Relaxed structures: Fm-3m LiF(100) on R-3m Ba3V2O8(01-15)

8 cells of LiF(100) on 1 of Ba3V2O8(01-15), with [01-1] along [2-1-10]; the film is strained by +2.5% and −2.7% in the plane and +0.2% along its normal. The learned potential PET-MAD placed the film on the substrate, for up to three pairs of terminations. DFT then relaxed up to 6 Å on each side of the interface, with the rest of the substrate held and the rest of the film rigid, and the same atoms of each slab alone.

The interface (18 Ba, 72 F, 72 Li, 48 O and 12 V atoms), relaxed in r2SCAN+rVV10:
222
Lattice="5.7508 0 0 -2.8754 10.9198 0 0 0 50.4" pbc="T T F"
O 0.005 1.685 7.089
O 1.44 4.971 7.273
O 4.306 4.975 7.272
O 2.87 9.807 7.625
V -0.002 5.225 8.114
Ba 2.873 2.95 8.16
Ba 2.875 7.049 8.19
V 0 0.516 8.255
Ba 0.002 9.553 8.296
O 0.001 6.923 8.535
O 1.432 0.756 9.208
O 4.321 0.764 9.208
O -0.006 4.279 9.543
O 2.874 5.631 10.322
O -1.469 8.738 10.356
O 1.464 8.743 10.361
O 2.873 2.865 10.862
Ba 0 2.405 11.297
V 2.875 8.971 11.307
Ba -0.003 6.66 11.38
Ba 2.877 0.108 11.543
V 2.875 4.448 11.539
O 2.876 10.573 11.917
O 1.476 4.647 12.508
O 4.274 4.647 12.508
O 2.875 7.875 12.598
O 0 9.305 13.481
O 1.476 1.613 13.571
O 4.274 1.613 13.571
O 0 6.591 14.169
V 2.875 1.847 14.539
Ba 2.875 6.184 14.577
Ba 0 3.862 14.738
Ba 2.875 10.482 14.658
V 0 8.198 14.775
O 2.875 3.454 15.146
O -1.399 8.433 15.744
O 1.399 8.433 15.744
O 2.875 0.741 15.834
O 0 2.171 16.717
O -1.399 5.398 16.807
O 1.399 5.398 16.807
O 2.875 10.376 17.405
V 0 5.633 17.776
Ba 0 9.969 17.813
Ba 2.875 3.348 17.894
V 0 1.064 18.011
Ba 2.875 7.647 17.974
O 0 7.24 18.382
O 1.399 1.299 18.98
O 4.352 1.299 18.98
O 0 4.526 19.07
O 2.875 5.956 19.953
O -1.476 9.184 20.043
O 1.476 9.184 20.043
O 2.853 3.268 20.643
Ba 0.031 2.831 21.002
V 2.875 9.376 21.018
Ba 0.013 7.143 21.15
Ba 2.876 0.489 21.193
V 2.895 4.868 21.259
O -0.002 0.047 21.673
O 4.32 5.069 22.187
O 2.853 8.19 22.238
O 1.526 5.115 22.267
O -0.035 9.468 22.899
O 4.305 2.17 23.154
O 1.493 2.136 23.341
O -0.078 6.919 24.041
V 2.966 2.308 24.209
Ba 5.656 0.083 24.4
Ba 0.015 4.23 24.362
Ba 2.813 6.786 24.38
V -0.093 8.623 24.369
O 3.078 3.85 24.995
O 3.151 1.002 25.244
O -1.553 8.937 25.193
O 1.316 8.931 25.248
F 0.009 2.342 26.462
Li 3.658 3.758 26.951
Li 3.74 0.869 27.13
F -0.47 5.002 27.057
Li -1.736 9.09 27.167
Li 1.092 9.122 27.194
F 2.377 5.098 27.347
F 2.509 10.614 27.254
Li 1.153 0.962 27.389
Li 1.087 3.62 27.42
F 2.562 7.682 27.366
F 2.536 2.356 27.505
Li 1.042 6.445 27.522
F -0.348 7.683 27.455
F -0.411 10.464 27.464
Li 3.985 6.414 27.552
F 1.015 0.988 29.346
F 0.981 3.666 29.331
Li -0.369 10.474 29.337
Li 2.493 10.501 29.263
F 3.965 0.958 29.365
Li 2.541 2.296 29.371
F 3.955 3.68 29.38
Li -0.413 5.007 29.448
Li 2.486 5.011 29.373
F 1.037 6.365 29.401
F 3.938 6.365 29.404
Li -0.37 7.818 29.376
Li 2.511 7.803 29.358
F -1.828 9.13 29.383
F 1.092 9.125 29.361
Li -0.426 2.296 29.505
Li -1.829 9.14 31.349
Li 1.068 9.138 31.349
Li 1.052 0.923 31.355
Li 3.929 0.915 31.361
F -0.386 2.311 31.392
F 2.486 2.308 31.355
Li 1.053 3.667 31.386
Li 3.914 3.673 31.384
F -0.386 5.028 31.387
F 2.481 5.022 31.364
Li 1.052 6.409 31.37
Li 3.925 6.411 31.376
F -0.38 7.768 31.366
F 2.493 7.757 31.368
F -0.381 10.501 31.351
F 2.495 10.501 31.369
F 1.052 0.94 33.359
F 3.928 0.94 33.359
Li -0.385 2.305 33.359
Li 2.49 2.305 33.359
F 1.052 3.67 33.359
F 3.928 3.67 33.359
Li -0.385 5.035 33.359
Li 2.49 5.035 33.359
F 1.052 6.4 33.359
F 3.928 6.4 33.359
Li -0.385 7.765 33.359
Li 2.49 7.765 33.359
F -1.823 9.13 33.359
F 1.052 9.13 33.359
Li -0.385 10.495 33.359
Li 2.49 10.495 33.359
Li 1.052 0.94 35.346
Li 3.928 0.94 35.346
F -0.385 2.305 35.346
F 2.49 2.305 35.346
Li 1.052 3.67 35.346
Li 3.928 3.67 35.346
F -0.385 5.035 35.346
F 2.49 5.035 35.346
Li 1.052 6.4 35.346
Li 3.928 6.4 35.346
F -0.385 7.765 35.346
F 2.49 7.765 35.346
Li -1.823 9.13 35.346
Li 1.052 9.13 35.346
F -0.385 10.495 35.346
F 2.49 10.495 35.346
F 1.052 0.94 37.333
F 3.928 0.94 37.333
Li -0.385 2.305 37.333
Li 2.49 2.305 37.333
F 1.052 3.67 37.333
F 3.928 3.67 37.333
Li -0.385 5.035 37.333
Li 2.49 5.035 37.333
F 1.052 6.4 37.333
F 3.928 6.4 37.333
Li -0.385 7.765 37.333
Li 2.49 7.765 37.333
F -1.823 9.13 37.333
F 1.052 9.13 37.333
Li -0.385 10.495 37.333
Li 2.49 10.495 37.333
Li 1.052 0.94 39.32
Li 3.928 0.94 39.32
F -0.385 2.305 39.32
F 2.49 2.305 39.32
Li 1.052 3.67 39.32
Li 3.928 3.67 39.32
F -0.385 5.035 39.32
F 2.49 5.035 39.32
Li 1.052 6.4 39.32
Li 3.928 6.4 39.32
F -0.385 7.765 39.32
F 2.49 7.765 39.32
Li -1.823 9.13 39.32
Li 1.052 9.13 39.32
F -0.385 10.495 39.32
F 2.49 10.495 39.32
F 1.054 0.939 41.309
F 3.93 0.939 41.309
Li -0.382 2.306 41.319
Li 2.494 2.306 41.319
F 1.054 3.669 41.309
F 3.93 3.669 41.309
Li -0.381 5.036 41.319
Li 2.494 5.036 41.319
F 1.054 6.399 41.309
F 3.93 6.399 41.309
Li -0.381 7.766 41.319
Li 2.494 7.766 41.319
F -1.821 9.129 41.309
F 1.054 9.129 41.309
Li -0.382 10.496 41.319
Li 2.494 10.496 41.319
Li 1.053 0.937 43.253
Li 3.929 0.937 43.253
F -0.381 2.305 43.335
F 2.494 2.305 43.335
Li 1.053 3.667 43.253
Li 3.929 3.667 43.253
F -0.381 5.035 43.335
F 2.494 5.035 43.335
Li 1.053 6.397 43.253
Li 3.929 6.397 43.253
F -0.381 7.765 43.335
F 2.494 7.765 43.335
Li -1.822 9.127 43.253
Li 1.053 9.127 43.253
F -0.381 10.495 43.335
F 2.494 10.495 43.335

The strained slab of Fm-3m LiF(100) alone (72 F and 72 Li atoms), relaxed in r2SCAN+rVV10:
144
Lattice="5.7508 0 0 -2.8754 10.9198 0 0 0 30.24" pbc="T T F"
F -0.386 2.302 7.146
F 2.489 2.302 7.147
F -0.386 5.032 7.145
F 2.489 5.032 7.146
F -0.386 7.762 7.145
F 2.489 7.763 7.146
F -0.387 10.492 7.146
F 2.489 10.492 7.147
Li 1.048 0.938 7.205
Li 3.924 0.936 7.206
Li 1.052 3.666 7.206
Li 3.928 3.667 7.204
Li 1.049 6.395 7.204
Li 3.927 6.397 7.204
Li -1.826 9.126 7.205
Li 1.05 9.125 7.205
Li -0.39 2.302 9.149
Li 2.487 2.303 9.145
Li -0.389 5.032 9.147
Li 2.486 5.033 9.145
Li -0.387 7.763 9.147
Li 2.488 7.762 9.146
Li -0.389 10.492 9.144
Li 2.487 10.493 9.144
F 1.051 0.938 9.158
F 3.926 0.938 9.158
F 1.051 3.668 9.158
F 3.927 3.668 9.158
F 1.052 6.398 9.157
F 3.927 6.398 9.157
F -1.824 9.128 9.157
F 1.051 9.128 9.157
Li 1.049 0.938 11.144
Li 3.924 0.937 11.146
F -0.387 2.304 11.145
F 2.488 2.304 11.145
Li 1.049 3.669 11.145
Li 3.923 3.669 11.146
F -0.387 5.034 11.145
F 2.488 5.034 11.145
Li 1.049 6.398 11.145
Li 3.924 6.399 11.145
F -0.387 7.764 11.145
F 2.489 7.764 11.145
Li -1.827 9.129 11.146
Li 1.049 9.128 11.146
F -0.387 10.493 11.145
F 2.488 10.493 11.145
F 1.05 0.94 13.135
F 3.925 0.94 13.135
Li -0.388 2.305 13.135
Li 2.487 2.305 13.135
F 1.05 3.67 13.135
F 3.925 3.67 13.135
Li -0.388 5.035 13.135
Li 2.487 5.035 13.135
F 1.05 6.4 13.135
F 3.925 6.4 13.135
Li -0.388 7.765 13.135
Li 2.487 7.765 13.135
F -1.826 9.13 13.135
F 1.05 9.13 13.135
Li -0.388 10.495 13.135
Li 2.487 10.495 13.135
Li 1.05 0.94 15.122
Li 3.925 0.94 15.122
F -0.388 2.305 15.122
F 2.487 2.305 15.122
Li 1.05 3.67 15.122
Li 3.925 3.67 15.122
F -0.388 5.035 15.122
F 2.487 5.035 15.122
Li 1.05 6.4 15.122
Li 3.925 6.4 15.122
F -0.388 7.765 15.122
F 2.487 7.765 15.122
Li -1.826 9.13 15.122
Li 1.05 9.13 15.122
F -0.388 10.495 15.122
F 2.487 10.495 15.122
F 1.05 0.94 17.109
F 3.925 0.94 17.109
Li -0.388 2.305 17.109
Li 2.487 2.305 17.109
F 1.05 3.67 17.109
F 3.925 3.67 17.109
Li -0.388 5.035 17.109
Li 2.487 5.035 17.109
F 1.05 6.4 17.109
F 3.925 6.4 17.109
Li -0.388 7.765 17.109
Li 2.487 7.765 17.109
F -1.826 9.13 17.109
F 1.05 9.13 17.109
Li -0.388 10.495 17.109
Li 2.487 10.495 17.109
Li 1.05 0.94 19.096
Li 3.925 0.94 19.096
F -0.388 2.305 19.096
F 2.487 2.305 19.096
Li 1.05 3.67 19.096
Li 3.925 3.67 19.096
F -0.388 5.035 19.096
F 2.487 5.035 19.096
Li 1.05 6.4 19.096
Li 3.925 6.4 19.096
F -0.388 7.765 19.096
F 2.487 7.765 19.096
Li -1.826 9.13 19.096
Li 1.05 9.13 19.096
F -0.388 10.495 19.096
F 2.487 10.495 19.096
F 1.052 0.939 21.086
F 3.927 0.939 21.086
Li -0.384 2.306 21.095
Li 2.491 2.306 21.095
F 1.052 3.669 21.086
F 3.927 3.669 21.086
Li -0.384 5.036 21.095
Li 2.491 5.036 21.095
F 1.052 6.399 21.086
F 3.927 6.399 21.086
Li -0.384 7.766 21.095
Li 2.491 7.766 21.095
F -1.824 9.129 21.086
F 1.052 9.129 21.086
Li -0.384 10.496 21.095
Li 2.491 10.496 21.095
Li 1.051 0.937 23.03
Li 3.926 0.937 23.03
Li 1.051 3.667 23.03
Li 3.926 3.667 23.03
Li 1.051 6.397 23.03
Li 3.926 6.397 23.03
Li -1.825 9.127 23.03
Li 1.051 9.127 23.03
F -0.384 2.305 23.112
F 2.492 2.305 23.112
F -0.384 5.035 23.112
F 2.492 5.035 23.112
F -0.384 7.765 23.112
F 2.492 7.765 23.112
F -0.384 10.495 23.112
F 2.492 10.495 23.112
